Relaxed structures from a DFT study of these cases:
- Mo(CO)6 adsorbed on a full inhibitor layer of CF3COOH (bound by CF3COOH → C2OF3* + O* + ½ H2; 3.4 per nm²) on bare W(110)
- the reaction Mo(CO)6 → Mo(CO)5* + CO* at a full inhibitor layer of CF3COOH (bound by CF3COOH → C2OF3* + O* + ½ H2; 3.4 per nm²) on bare W(110)
- the reaction [O]* + Mo(CO)6 → [O]Mo(CO)5* + CO at a full inhibitor layer of CF3COOH (bound by CF3COOH → C2OF3* + O* + ½ H2; 3.4 per nm²) on bare W(110)
- Mo(CO)6 adsorbed on a full inhibitor layer of CF3COOH (bound by CF3COOH → C2OF3* + O* + ½ H2; 3.4 per nm²), less one molecule per cell, on bare W(110)
- the reaction [O]* + Mo(CO)6 → [O]Mo(CO)5* + CO at a full inhibitor layer of CF3COOH (bound by CF3COOH → C2OF3* + O* + ½ H2; 3.4 per nm²), less one molecule per cell, on bare W(110)

They can include metastable forms and reference structures, such as a clean host or a free molecule. Learned potentials proposed many of the starting structures, and made any amorphous part.

A slab (C14F12MoO14W84), relaxed in r2SCAN+rVV10 with the first 42 atoms held:
125
Lattice="12.9382 0 0 -5.9863 11.47 0 0 0 27.5" pbc="T T F"
W 3.862 0.273 6
W 11.586 0.819 6
W 6.373 1.365 6
W 1.159 1.912 6
W 8.883 2.458 6
W 3.669 3.004 6
W -1.545 3.55 6
W 6.179 4.096 6
W 0.965 4.643 6
W 8.69 5.189 6
W 3.476 5.735 6
W -1.738 6.281 6
W 5.986 6.827 6
W 0.772 7.374 6
W 8.497 7.92 6
W 3.283 8.466 6
W -1.931 9.012 6
W 5.793 9.558 6
W 0.579 10.104 6
W -4.635 10.651 6
W 3.09 11.197 6
W 0 0 8.235
W 7.724 0.546 8.235
W 2.51 1.092 8.235
W 10.235 1.639 8.235
W 5.021 2.185 8.235
W -0.193 2.731 8.235
W 7.531 3.277 8.235
W 2.317 3.823 8.235
W 10.042 4.37 8.235
W 4.828 4.916 8.235
W -0.386 5.462 8.235
W 7.338 6.008 8.235
W 2.124 6.554 8.235
W -3.09 7.101 8.235
W 4.635 7.647 8.235
W -0.579 8.193 8.235
W 7.145 8.739 8.235
W 1.931 9.285 8.235
W -3.283 9.832 8.235
W 4.441 10.378 8.235
W -0.772 10.924 8.235
W 11.609 0.798 10.402
W -1.532 3.545 10.447
W -1.775 6.277 10.413
W -1.911 9.02 10.432
W 3.859 0.277 10.456
W 6.381 1.386 10.488
W 1.162 1.899 10.501
W 8.889 2.46 10.457
W 3.684 3.019 10.475
W 6.179 4.129 10.509
W 0.97 4.636 10.457
W 8.664 5.164 10.512
W 3.478 5.768 10.503
W 5.985 6.83 10.535
W 0.764 7.376 10.468
W 8.498 7.912 10.473
W 3.284 8.489 10.487
W 5.797 9.551 10.514
W 0.586 10.137 10.475
W -4.625 10.626 10.525
W 3.069 11.205 10.461
W 10.324 1.726 12.576
W 4.998 2.159 12.591
W -0.444 5.52 12.606
W 2.079 6.487 12.628
W -3.066 7.096 12.568
W -0.631 8.148 12.591
W 7.799 0.549 12.746
W 2.553 1.021 12.652
W -0.203 2.716 12.671
W 7.567 3.148 12.738
W 2.296 3.822 12.68
W 10.06 4.361 12.691
W 1.934 9.219 12.706
W -3.196 9.823 12.672
W 4.405 10.479 12.663
W -0.696 10.917 12.651
W 12.843 0.136 12.771
W 4.676 4.896 12.791
W 7.287 6.066 12.824
W 7.186 8.721 12.78
W 4.626 7.694 12.869
O 9.087 5.731 13.806
O 0.192 9.503 13.827
O 2.794 7.844 13.922
O 2.736 10.634 13.906
C 5.827 3.479 14.142
C 5.734 9.466 14.098
C -4.477 11.133 14.125
O 0.964 3.619 14.228
O 6.857 4.442 14.216
C 0.85 5.065 14.193
O -4.454 9.7 14.235
C 9.365 2.468 14.259
O 8.089 1.908 14.372
O 5.595 10.818 14.365
C 4.94 6.4 14.566
O 4.383 5.346 14.876
F 2.51 1.475 15.157
C 1.852 0.291 15.443
F 10.849 3.888 15.401
F 5.71 1.56 15.579
C 5.53 2.902 15.551
C 9.813 3.033 15.587
C 0.973 5.575 15.613
Mo 5.987 7.922 15.564
F 0.81 6.908 15.663
C 7.929 7.278 15.69
F 4.257 3.098 15.915
O 9.002 7.099 16.051
F 0.795 0.632 16.182
F 8.862 3.704 16.24
F 2.152 5.284 16.191
C 4.216 8.791 16.229
F -3.316 11.031 16.196
F 10.244 2.054 16.397
F 0.027 5.026 16.392
F 6.306 3.439 16.485
O 3.315 9.297 16.695
C 6.813 9.225 16.928
C 5.653 6.616 17.099
O 7.23 9.853 17.781
O 5.384 5.875 17.919

A slab (C14F12MoO14W84), relaxed in r2SCAN+rVV10 with the first 42 atoms held:
125
Lattice="12.9382 0 0 -5.9863 11.47 0 0 0 27.5" pbc="T T F"
W 3.862 0.273 6
W 11.586 0.819 6
W 6.373 1.365 6
W 1.159 1.912 6
W 8.883 2.458 6
W 3.669 3.004 6
W -1.545 3.55 6
W 6.179 4.096 6
W 0.965 4.643 6
W 8.69 5.189 6
W 3.476 5.735 6
W -1.738 6.281 6
W 5.986 6.827 6
W 0.772 7.374 6
W 8.497 7.92 6
W 3.283 8.466 6
W -1.931 9.012 6
W 5.793 9.558 6
W 0.579 10.104 6
W -4.635 10.651 6
W 3.09 11.197 6
W 0 0 8.235
W 7.724 0.546 8.235
W 2.51 1.092 8.235
W 10.235 1.639 8.235
W 5.021 2.185 8.235
W -0.193 2.731 8.235
W 7.531 3.277 8.235
W 2.317 3.823 8.235
W 10.042 4.37 8.235
W 4.828 4.916 8.235
W -0.386 5.462 8.235
W 7.338 6.008 8.235
W 2.124 6.554 8.235
W -3.09 7.101 8.235
W 4.635 7.647 8.235
W -0.579 8.193 8.235
W 7.145 8.739 8.235
W 1.931 9.285 8.235
W -3.283 9.832 8.235
W 4.441 10.378 8.235
W -0.772 10.924 8.235
W 11.592 0.805 10.419
W 8.887 2.458 10.448
W -1.782 6.279 10.424
W -1.912 9.021 10.439
W 3.873 0.277 10.464
W 6.387 1.388 10.489
W 1.175 1.918 10.5
W 3.687 3.007 10.471
W -1.548 3.55 10.469
W 6.164 4.12 10.487
W 0.958 4.628 10.474
W 8.663 5.171 10.513
W 3.462 5.745 10.469
W 5.979 6.844 10.493
W 0.762 7.37 10.47
W 8.483 7.933 10.475
W 3.282 8.486 10.505
W 5.796 9.57 10.527
W 0.594 10.126 10.476
W -4.611 10.637 10.478
W 3.09 11.209 10.502
W 5.018 2.138 12.632
W -0.443 5.502 12.619
W 2.099 6.447 12.646
W -3.079 7.123 12.577
W -0.623 8.127 12.6
W -0.703 10.901 12.65
W 0.053 0.096 12.668
W 7.788 0.551 12.715
W 2.581 1.023 12.657
W 10.346 1.736 12.655
W -0.186 2.712 12.699
W 2.363 3.824 12.691
W 9.985 4.377 12.73
W 4.834 4.862 12.668
W 7.336 6.062 12.707
W 4.561 7.621 12.692
W 1.938 9.212 12.712
W -3.262 9.82 12.651
W 7.541 3.191 12.759
W 7.095 8.751 12.754
W 4.543 10.481 12.901
O 0.183 9.499 13.829
O 9.045 5.832 13.856
O 2.874 7.8 13.894
O 2.662 10.654 13.9
C 11.501 0.801 14.145
C 9.27 2.716 14.241
O 1.029 3.57 14.233
C 6.177 3.914 14.212
C 0.9 5.015 14.18
C -4.52 11.023 14.179
O 8.096 1.904 14.306
O 6.129 5.304 14.304
C 5.387 9.212 14.35
O -4.541 9.598 14.268
O 5.853 7.973 14.401
F 2.555 1.396 15.081
F 5.201 1.972 15.072
C 2.054 0.139 15.436
O 11.656 0.786 15.384
C 5.624 3.255 15.455
C 9.608 3.243 15.622
F 10.841 3.791 15.605
C 1.089 5.525 15.593
F 0.878 6.85 15.663
F -2.903 10.909 15.915
F 4.559 3.873 15.954
F 8.766 4.195 16.052
F 2.321 5.274 16.066
Mo 4.817 10.362 16.103
F 1.215 0.358 16.439
F 6.483 3.064 16.442
F 0.222 4.934 16.428
C 2.849 11.03 16.404
F 9.598 2.276 16.551
C 6.559 9.475 16.612
C 4.019 8.667 16.727
O 1.785 11.247 16.743
O 7.449 8.893 17.033
O 3.577 7.675 17.1
C 5.081 11.06 17.986
O 5.295 11.429 19.044

A slab (C13F12MoO13W84), relaxed in r2SCAN+rVV10 with the first 42 atoms held:
123
Lattice="12.9382 0 0 -5.9863 11.47 0 0 0 27.5" pbc="T T F"
W 3.862 0.273 6
W 11.586 0.819 6
W 6.373 1.365 6
W 1.159 1.912 6
W 8.883 2.458 6
W 3.669 3.004 6
W -1.545 3.55 6
W 6.179 4.096 6
W 0.965 4.643 6
W 8.69 5.189 6
W 3.476 5.735 6
W -1.738 6.281 6
W 5.986 6.827 6
W 0.772 7.374 6
W 8.497 7.92 6
W 3.283 8.466 6
W -1.931 9.012 6
W 5.793 9.558 6
W 0.579 10.104 6
W -4.635 10.651 6
W 3.09 11.197 6
W 0 0 8.235
W 7.724 0.546 8.235
W 2.51 1.092 8.235
W 10.235 1.639 8.235
W 5.021 2.185 8.235
W -0.193 2.731 8.235
W 7.531 3.277 8.235
W 2.317 3.823 8.235
W 10.042 4.37 8.235
W 4.828 4.916 8.235
W -0.386 5.462 8.235
W 7.338 6.008 8.235
W 2.124 6.554 8.235
W -3.09 7.101 8.235
W 4.635 7.647 8.235
W -0.579 8.193 8.235
W 7.145 8.739 8.235
W 1.931 9.285 8.235
W -3.283 9.832 8.235
W 4.441 10.378 8.235
W -0.772 10.924 8.235
W 11.584 0.82 10.432
W -1.78 6.281 10.417
W -1.914 9.027 10.441
W 3.871 0.28 10.467
W 6.385 1.385 10.486
W 1.169 1.914 10.501
W 8.915 2.448 10.489
W 3.687 3.007 10.468
W -1.551 3.539 10.49
W 6.167 4.114 10.487
W 0.964 4.633 10.468
W 8.662 5.165 10.516
W 3.465 5.746 10.474
W 5.981 6.836 10.484
W 0.766 7.372 10.468
W 8.486 7.931 10.465
W 3.281 8.483 10.493
W 5.803 9.565 10.49
W 0.591 10.124 10.47
W -4.622 10.644 10.501
W 3.085 11.213 10.492
W 2.576 1.016 12.646
W 5.012 2.14 12.639
W -0.437 5.514 12.612
W 2.11 6.46 12.639
W -3.081 7.124 12.561
W -0.623 8.13 12.595
W 0.01 0.131 12.702
W 7.797 0.567 12.707
W -0.164 2.702 12.687
W 2.381 3.825 12.691
W 9.987 4.385 12.722
W 4.838 4.862 12.676
W 7.315 6.074 12.716
W 4.577 7.623 12.701
W 7.113 8.746 12.728
W 1.921 9.22 12.71
W -3.249 9.813 12.671
W 4.52 10.45 12.707
W -0.693 10.908 12.654
W 10.406 1.733 12.782
W 7.521 3.188 12.751
O 9.045 5.844 13.836
O 0.19 9.491 13.836
O 2.875 7.822 13.892
O 2.708 10.67 13.92
C 5.37 9.26 14.138
O 1.033 3.599 14.212
C 6.153 3.863 14.227
C 0.918 5.049 14.166
C -4.539 11.046 14.178
O 8.27 1.91 14.274
C 9.272 2.927 14.266
O 6.127 5.26 14.318
O -4.558 9.613 14.251
O 5.879 8.09 14.461
F 5.125 1.945 15.086
F 2.486 1.41 15.154
C 2.058 0.123 15.44
C 5.596 3.21 15.472
Mo 4.263 10.667 15.538
C 9.43 3.569 15.643
C 1.09 5.551 15.582
C 11.301 0.924 15.665
F 10.595 4.247 15.669
F 0.817 6.867 15.66
F -2.849 10.908 15.841
F 8.461 4.448 15.935
O 11.983 1.789 16.006
F 4.564 3.86 15.997
F 2.337 5.364 16.053
C 3.491 8.915 16.349
F 6.464 2.966 16.443
F 0.258 4.915 16.417
F 1.244 0.216 16.481
F 9.437 2.682 16.644
C 5.693 10.157 16.799
C 3.037 11.467 16.931
O 3.193 8.039 17.011
O 6.49 9.763 17.522
O 8.288 0.36 17.727
